Relaxed structures: Im-3m Li(100) on P21/c Co2Al9(001)

13 cells of Li(100) on 4 of Co2Al9(001), with [032] along [100]; the film is strained by −0.8% and −2.2% in the plane and +2.9% along its normal. The learned potential PET-MAD placed the film on the substrate, for up to three pairs of terminations. DFT then relaxed up to 6 Å on each side of the interface, with the rest of the substrate held and the rest of the film rigid, and the same atoms of each slab alone.

The interface (Al108Co24Li91), relaxed in r2SCAN+rVV10:
223
Lattice="12.2539 0 0 0 12.4311 0 0 0 38.4" pbc="T T F"
Co 0.541 2.336 7.617
Co 6.668 2.336 7.617
Co 0.541 8.552 7.617
Co 6.668 8.552 7.617
Al 1.907 0.555 7.809
Al 8.034 0.555 7.809
Al 4.911 0.927 7.754
Al 11.038 0.927 7.754
Al 1.907 6.771 7.809
Al 8.034 6.771 7.809
Al 4.911 7.142 7.754
Al 11.038 7.142 7.754
Al 2.31 3.698 8.041
Al 8.437 3.698 8.041
Al 5.255 4.049 8.049
Al 11.381 4.049 8.049
Al 2.31 9.914 8.041
Al 8.437 9.914 8.041
Al 5.255 10.265 8.049
Al 11.381 10.265 8.049
Co 3.601 5.516 8.826
Co 9.728 5.516 8.826
Co 3.601 11.731 8.826
Co 9.728 11.731 8.826
Al 0.497 2.427 9.9
Al 6.624 2.427 9.9
Al 0.497 8.642 9.9
Al 6.624 8.642 9.9
Al 2.998 1.248 10.241
Al 9.125 1.248 10.241
Al 2.998 7.463 10.241
Al 9.125 7.463 10.241
Al 1.662 5.065 10.317
Al 7.789 5.065 10.317
Al 5.331 6.162 10.275
Al 11.458 6.162 10.275
Al 1.662 11.28 10.317
Al 7.789 11.28 10.317
Al 5.331 12.378 10.275
Al 11.458 12.378 10.275
Al 4.024 3.788 10.604
Al 10.151 3.788 10.604
Al 4.024 10.004 10.604
Al 10.151 10.004 10.604
Co 0.986 0.729 11.635
Co 7.113 0.729 11.635
Co 0.986 6.945 11.635
Co 7.113 6.945 11.635
Al 5.015 1.821 12.15
Al 11.142 1.821 12.15
Al 1.908 2.89 12.189
Al 8.035 2.89 12.189
Al 5.015 8.037 12.15
Al 11.142 8.037 12.15
Al 1.908 9.106 12.189
Al 8.035 9.106 12.189
Al 6.107 4.902 12.511
Al 12.233 4.902 12.511
Al 3.09 5.996 12.502
Al 9.217 5.996 12.502
Al 6.107 11.118 12.511
Al 12.233 11.118 12.511
Al 3.09 12.211 12.502
Al 9.217 12.211 12.502
Co 4.002 3.838 13.045
Co 10.129 3.838 13.045
Co 4.002 10.053 13.045
Co 10.129 10.053 13.045
Al 0.909 0.683 14.108
Al 7.036 0.684 14.104
Al 0.908 6.899 14.105
Al 7.032 6.9 14.103
Al 3.345 1.904 14.395
Al 9.473 1.901 14.395
Al 5.744 3.085 14.446
Al 2.019 4.305 14.45
Al 8.147 4.304 14.449
Al 3.345 8.117 14.393
Al 9.473 8.115 14.393
Al 5.742 9.304 14.449
Al 11.871 9.3 14.45
Al 2.02 10.52 14.448
Al 8.147 10.521 14.45
Al 11.871 3.086 14.45
Al 4.484 5.522 14.816
Al 10.613 5.523 14.82
Al 4.486 11.742 14.817
Al 10.614 11.738 14.823
Co 1.383 2.386 15.839
Co 7.508 2.384 15.833
Co 1.383 8.598 15.835
Co 7.509 8.598 15.827
Al 2.353 0.28 16.477
Al 8.476 0.275 16.474
Al 5.454 1.309 16.463
Al 11.576 1.309 16.465
Al 2.347 6.493 16.472
Al 8.472 6.49 16.469
Al 5.448 7.525 16.454
Al 11.58 7.521 16.467
Al 3.46 3.331 16.637
Al 9.587 3.325 16.635
Al 3.465 9.546 16.63
Al 9.588 9.54 16.632
Al 0.419 4.436 16.68
Al 6.545 4.436 16.666
Al 0.426 10.646 16.675
Al 6.549 10.65 16.674
Co 4.422 5.47 17.25
Co 4.431 11.687 17.25
Co 10.55 5.461 17.258
Co 10.558 11.677 17.266
Al 1.347 2.357 18.33
Al 7.468 2.354 18.33
Al 1.343 8.566 18.334
Al 7.461 8.57 18.32
Al 3.87 1.168 18.684
Al 9.969 1.162 18.672
Al 2.536 4.946 18.719
Al 8.661 4.923 18.709
Al 0.116 6.094 18.747
Al 6.258 6.107 18.716
Al 3.843 7.396 18.672
Al 9.962 7.382 18.667
Al 2.557 11.141 18.709
Al 8.655 11.13 18.703
Al 0.148 12.313 18.725
Al 6.271 12.315 18.743
Al 4.987 3.65 18.791
Al 11.107 3.62 18.801
Al 11.113 9.827 18.792
Al 4.982 9.859 18.798
Li 1.908 0.608 20.575
Li 9.236 2.877 20.644
Li 3.119 2.951 20.599
Li 1.846 6.813 20.646
Li 7.986 6.829 20.619
Li 5.685 8.056 20.631
Li 9.201 9.124 20.639
Li 0.86 10.394 20.649
Li 10.514 11.73 20.62
Li 8.033 0.506 20.749
Li 11.783 1.815 20.731
Li 5.738 1.872 20.677
Li 0.802 4.187 20.708
Li 6.939 4.232 20.659
Li 10.476 5.525 20.712
Li 4.416 5.571 20.749
Li 11.751 8.043 20.721
Li 3.163 9.14 20.747
Li 6.919 10.446 20.718
Li 4.418 11.711 20.782
Li 3.658 1.356 22.809
Li 10.908 10.077 22.82
Li 0.515 12.198 22.826
Li 8.521 4.976 22.886
Li 2.661 4.67 22.985
Li 0.058 6.034 23.04
Li 10.959 3.571 23.058
Li 5.275 3.759 23.081
Li 6.291 6.552 23.217
Li 3.297 7.351 23.194
Li 5.375 9.358 23.219
Li 6.157 0.217 23.314
Li 10.107 0.541 23.293
Li 7.956 2.374 23.303
Li 0.951 8.88 23.322
Li 9.614 7.569 23.421
Li 3.049 11.056 23.445
Li 1.171 2.283 23.487
Li 8.091 10.422 23.479
Li 8.319 0.423 25.554
Li 3.606 1.379 25.554
Li 11.147 2.335 25.554
Li 6.434 3.291 25.554
Li 1.72 4.247 25.554
Li 9.261 5.204 25.554
Li 4.548 6.16 25.554
Li 12.089 7.116 25.554
Li 7.376 8.072 25.554
Li 2.663 9.029 25.554
Li 10.204 9.985 25.554
Li 5.491 10.941 25.554
Li 0.778 11.897 25.554
Li 5.96 0.898 27.286
Li 1.247 1.855 27.286
Li 8.788 2.811 27.286
Li 4.074 3.767 27.286
Li 11.615 4.723 27.286
Li 6.902 5.68 27.286
Li 2.189 6.636 27.286
Li 9.73 7.592 27.286
Li 5.017 8.548 27.286
Li 0.304 9.505 27.286
Li 7.845 10.461 27.286
Li 3.132 11.417 27.286
Li 10.673 12.373 27.286
Li 8.316 0.416 29.025
Li 3.603 1.372 29.025
Li 11.144 2.329 29.025
Li 6.431 3.285 29.025
Li 1.718 4.241 29.025
Li 9.259 5.197 29.025
Li 4.545 6.154 29.025
Li 12.086 7.11 29.025
Li 7.373 8.066 29.025
Li 2.66 9.022 29.025
Li 10.201 9.979 29.025
Li 5.488 10.935 29.025
Li 0.775 11.891 29.025
Li 5.957 0.892 30.923
Li 1.244 1.848 30.923
Li 8.785 2.804 30.923
Li 4.072 3.761 30.923
Li 11.612 4.717 30.923
Li 6.899 5.673 30.923
Li 2.186 6.629 30.923
Li 9.727 7.586 30.923
Li 5.014 8.542 30.923
Li 0.301 9.498 30.923
Li 7.842 10.454 30.923
Li 3.129 11.411 30.923
Li 10.67 12.367 30.923

The strained slab of Im-3m Li(100) alone (Li91), relaxed in r2SCAN+rVV10:
91
Lattice="12.2539 0 0 0 12.4311 0 0 0 24" pbc="T T F"
Li 5.922 0.938 6.614
Li 1.207 1.886 6.593
Li 8.747 2.849 6.609
Li 4.034 3.807 6.596
Li 11.572 4.758 6.6
Li 6.864 5.719 6.605
Li 2.144 6.677 6.604
Li 9.692 7.634 6.6
Li 4.976 8.584 6.614
Li 0.268 9.55 6.605
Li 7.799 10.501 6.604
Li 3.097 11.454 6.612
Li 10.629 12.414 6.593
Li 8.285 0.453 8.477
Li 3.56 1.418 8.476
Li 11.112 2.363 8.473
Li 6.389 3.33 8.477
Li 1.678 4.275 8.47
Li 9.222 5.24 8.476
Li 4.504 6.188 8.473
Li 12.046 7.151 8.473
Li 7.34 8.105 8.477
Li 2.62 9.061 8.482
Li 10.161 10.022 8.471
Li 5.453 10.972 8.483
Li 0.731 11.935 8.473
Li 5.925 0.932 10.217
Li 1.211 1.885 10.227
Li 8.751 2.843 10.218
Li 4.034 3.799 10.225
Li 11.58 4.754 10.219
Li 6.863 5.713 10.22
Li 2.15 6.664 10.22
Li 9.696 7.625 10.222
Li 4.981 8.574 10.22
Li 0.264 9.538 10.22
Li 7.81 10.49 10.224
Li 3.093 11.45 10.217
Li 10.636 12.401 10.226
Li 8.28 0.445 11.986
Li 3.567 1.402 11.986
Li 11.108 2.358 11.986
Li 6.395 3.314 11.986
Li 1.682 4.27 11.986
Li 9.223 5.227 11.986
Li 4.51 6.183 11.986
Li 12.051 7.139 11.986
Li 7.338 8.095 11.986
Li 2.625 9.052 11.986
Li 10.166 10.008 11.986
Li 5.453 10.964 11.986
Li 0.74 11.92 11.986
Li 5.921 0.921 13.718
Li 1.208 1.877 13.718
Li 8.749 2.834 13.718
Li 4.036 3.79 13.718
Li 11.577 4.746 13.718
Li 6.864 5.702 13.718
Li 2.151 6.659 13.718
Li 9.692 7.615 13.718
Li 4.979 8.571 13.718
Li 0.266 9.527 13.718
Li 7.807 10.484 13.718
Li 3.094 11.44 13.718
Li 10.634 12.396 13.718
Li 8.278 0.439 15.457
Li 3.565 1.395 15.457
Li 11.105 2.352 15.457
Li 6.392 3.308 15.457
Li 1.679 4.264 15.457
Li 9.22 5.22 15.457
Li 4.507 6.176 15.457
Li 12.048 7.133 15.457
Li 7.335 8.089 15.457
Li 2.622 9.045 15.457
Li 10.163 10.002 15.457
Li 5.45 10.958 15.457
Li 0.737 11.914 15.457
Li 5.918 0.915 17.355
Li 1.205 1.871 17.355
Li 8.746 2.827 17.355
Li 4.033 3.784 17.355
Li 11.574 4.74 17.355
Li 6.861 5.696 17.355
Li 2.148 6.652 17.355
Li 9.689 7.609 17.355
Li 4.976 8.565 17.355
Li 0.263 9.521 17.355
Li 7.804 10.477 17.355
Li 3.091 11.434 17.355
Li 10.631 12.39 17.355

The interface (Al108Co24Li91), relaxed in r2SCAN+rVV10:
223
Lattice="12.2539 0 0 0 12.4311 0 0 0 36" pbc="T T F"
Al 6.042 0.466 6.519
Al 12.169 0.466 6.519
Al 6.042 6.682 6.519
Al 12.169 6.682 6.519
Al 2.478 1.768 6.627
Al 8.605 1.768 6.627
Al 4.757 3.06 6.599
Al 10.884 3.06 6.599
Al 2.478 7.984 6.627
Al 8.605 7.984 6.627
Al 4.757 9.276 6.599
Al 10.884 9.276 6.599
Al 1.151 4.339 6.694
Al 7.278 4.339 6.694
Al 1.151 10.555 6.694
Al 7.278 10.555 6.694
Al 3.618 5.468 7.074
Al 9.745 5.468 7.074
Al 3.618 11.684 7.074
Al 9.745 11.684 7.074
Co 0.536 2.356 7.914
Co 6.663 2.356 7.914
Co 0.536 8.572 7.914
Co 6.663 8.572 7.914
Al 1.474 0.222 8.688
Al 7.601 0.222 8.688
Al 4.536 1.359 8.653
Al 10.662 1.359 8.653
Al 1.474 6.437 8.688
Al 7.601 6.437 8.688
Al 4.536 7.575 8.653
Al 10.662 7.575 8.653
Al 2.643 3.346 8.852
Al 8.77 3.346 8.852
Al 5.651 4.42 8.87
Al 11.778 4.42 8.87
Al 2.643 9.562 8.852
Al 8.77 9.562 8.852
Al 5.651 10.636 8.87
Al 11.778 10.636 8.87
Co 3.576 5.493 9.499
Co 9.703 5.493 9.499
Co 3.576 11.708 9.499
Co 9.703 11.708 9.499
Al 0.484 2.414 10.448
Al 6.611 2.414 10.448
Al 0.484 8.63 10.448
Al 6.611 8.63 10.448
Al 2.947 1.211 10.854
Al 9.074 1.211 10.854
Al 1.625 4.986 10.908
Al 7.752 4.986 10.908
Al 5.352 6.21 10.862
Al 11.479 6.21 10.862
Al 2.947 7.426 10.854
Al 9.074 7.426 10.854
Al 1.625 11.202 10.908
Al 7.752 11.202 10.908
Al 5.352 12.426 10.862
Al 11.479 12.426 10.862
Al 4.079 3.813 11.203
Al 10.206 3.813 11.203
Al 4.079 10.029 11.203
Al 10.206 10.029 11.203
Co 0.981 0.73 12.244
Co 7.108 0.73 12.244
Co 0.981 6.946 12.244
Co 7.108 6.946 12.244
Al 5.006 1.786 12.83
Al 11.124 1.786 12.787
Al 1.914 2.862 12.828
Al 8.025 2.868 12.801
Al 5.026 8.021 12.785
Al 11.136 8.011 12.774
Al 1.888 9.105 12.813
Al 8.012 9.102 12.816
Al 6.1 4.899 13.132
Al 12.244 4.907 13.134
Al 3.106 5.972 13.091
Al 9.232 6.004 13.09
Al 6.106 11.136 13.14
Al 12.226 11.138 13.131
Al 3.07 12.219 13.114
Al 9.216 12.21 13.107
Co 10.141 3.842 13.647
Co 10.142 10.05 13.649
Co 4.009 10.057 13.647
Co 4.014 3.817 13.699
Al 0.929 0.689 14.702
Al 7.109 0.73 14.688
Al 0.972 6.899 14.686
Al 7.083 6.914 14.731
Al 11.917 3.05 15.011
Al 8.146 4.333 14.983
Al 3.374 8.113 14.969
Al 9.487 8.161 14.987
Al 11.936 9.279 15.01
Al 8.118 10.578 15.05
Al 3.33 1.946 15.133
Al 9.498 1.95 15.05
Al 5.761 3.103 15.117
Al 1.992 4.32 15.055
Al 5.754 9.304 15.08
Al 2.015 10.534 15.082
Al 4.478 5.519 15.434
Al 10.651 5.524 15.413
Al 10.638 11.747 15.424
Al 4.486 11.769 15.392
Co 7.569 8.672 16.432
Co 1.384 2.362 16.516
Co 7.52 2.466 16.464
Co 1.435 8.613 16.457
Al 2.261 0.125 16.994
Al 8.602 0.365 17.131
Al 5.782 0.999 17.106
Al 11.523 1.327 17.108
Al 2.494 6.581 17.081
Al 8.681 6.652 17.099
Al 11.829 7.311 17.054
Al 5.582 7.472 17.11
Al 9.463 3.612 17.246
Al 6.629 4.712 17.173
Al 3.582 9.571 17.163
Al 0.18 4.241 17.34
Al 9.482 9.776 17.272
Al 0.155 10.428 17.384
Al 2.954 3.857 17.524
Al 6.38 10.521 17.452
Co 4.487 5.531 17.83
Co 4.362 11.687 17.786
Co 10.553 11.732 17.836
Co 10.627 5.527 17.89
Li 3.529 1.542 18.649
Li 5.473 3.246 18.878
Li 7.86 2.161 19.001
Li 7.348 8.397 19.039
Li 2.242 10.629 19.047
Li 0.483 0.177 19.131
Li 10.173 7.776 19.168
Li 1.027 8.346 19.167
Li 3.741 7.543 19.314
Li 8.539 5.134 19.361
Li 0.865 5.777 19.376
Li 8.532 11.011 19.427
Li 1.232 2.71 19.516
Li 10.894 3.393 19.517
Li 6.096 12.428 19.594
Li 6.018 5.974 19.827
Li 4.835 10.005 19.816
Li 10.08 0.741 20.007
Li 11.304 10.365 20.002
Li 3.446 4.597 20.178
Li 3.137 0.003 20.608
Li 10.774 5.731 20.836
Li 5.261 1.934 21.391
Li 7.919 3.407 21.442
Li 8.883 8.445 21.503
Li 6.99 10.469 21.669
Li 5.876 7.996 21.985
Li 2.018 9.883 22.035
Li 0.24 0.294 22.117
Li 3.157 6.961 22.061
Li 7.82 0.803 22.203
Li 11.811 8.055 22.16
Li 2.591 2.34 22.28
Li 10.645 2.924 22.35
Li 0.972 4.899 22.294
Li 5.449 4.596 22.364
Li 9.82 11.006 22.389
Li 8.386 5.955 22.471
Li 4.715 11.688 22.649
Li 9.954 0.754 24.298
Li 5.24 1.711 24.298
Li 0.527 2.667 24.298
Li 8.068 3.623 24.298
Li 3.355 4.579 24.298
Li 10.896 5.536 24.298
Li 6.183 6.492 24.298
Li 1.47 7.448 24.298
Li 9.011 8.404 24.298
Li 4.298 9.361 24.298
Li 11.839 10.317 24.298
Li 7.126 11.273 24.298
Li 2.413 12.229 24.298
Li 0.054 0.274 26.03
Li 7.595 1.23 26.03
Li 2.881 2.187 26.03
Li 10.422 3.143 26.03
Li 5.709 4.099 26.03
Li 0.996 5.055 26.03
Li 8.537 6.012 26.03
Li 3.824 6.968 26.03
Li 11.365 7.924 26.03
Li 6.652 8.88 26.03
Li 1.939 9.836 26.03
Li 9.48 10.793 26.03
Li 4.767 11.749 26.03
Li 9.951 0.748 27.77
Li 5.238 1.704 27.77
Li 0.525 2.661 27.77
Li 8.066 3.617 27.77
Li 3.353 4.573 27.77
Li 10.893 5.529 27.77
Li 6.18 6.486 27.77
Li 1.467 7.442 27.77
Li 9.008 8.398 27.77
Li 4.295 9.354 27.77
Li 11.836 10.31 27.77
Li 7.123 11.267 27.77
Li 2.41 12.223 27.77
Li 0.051 0.268 29.667
Li 7.592 1.224 29.667
Li 2.879 2.18 29.667
Li 10.419 3.136 29.667
Li 5.706 4.093 29.667
Li 0.993 5.049 29.667
Li 8.534 6.005 29.667
Li 3.821 6.961 29.667
Li 11.362 7.918 29.667
Li 6.649 8.874 29.667
Li 1.936 9.83 29.667
Li 9.477 10.786 29.667
Li 4.764 11.743 29.667
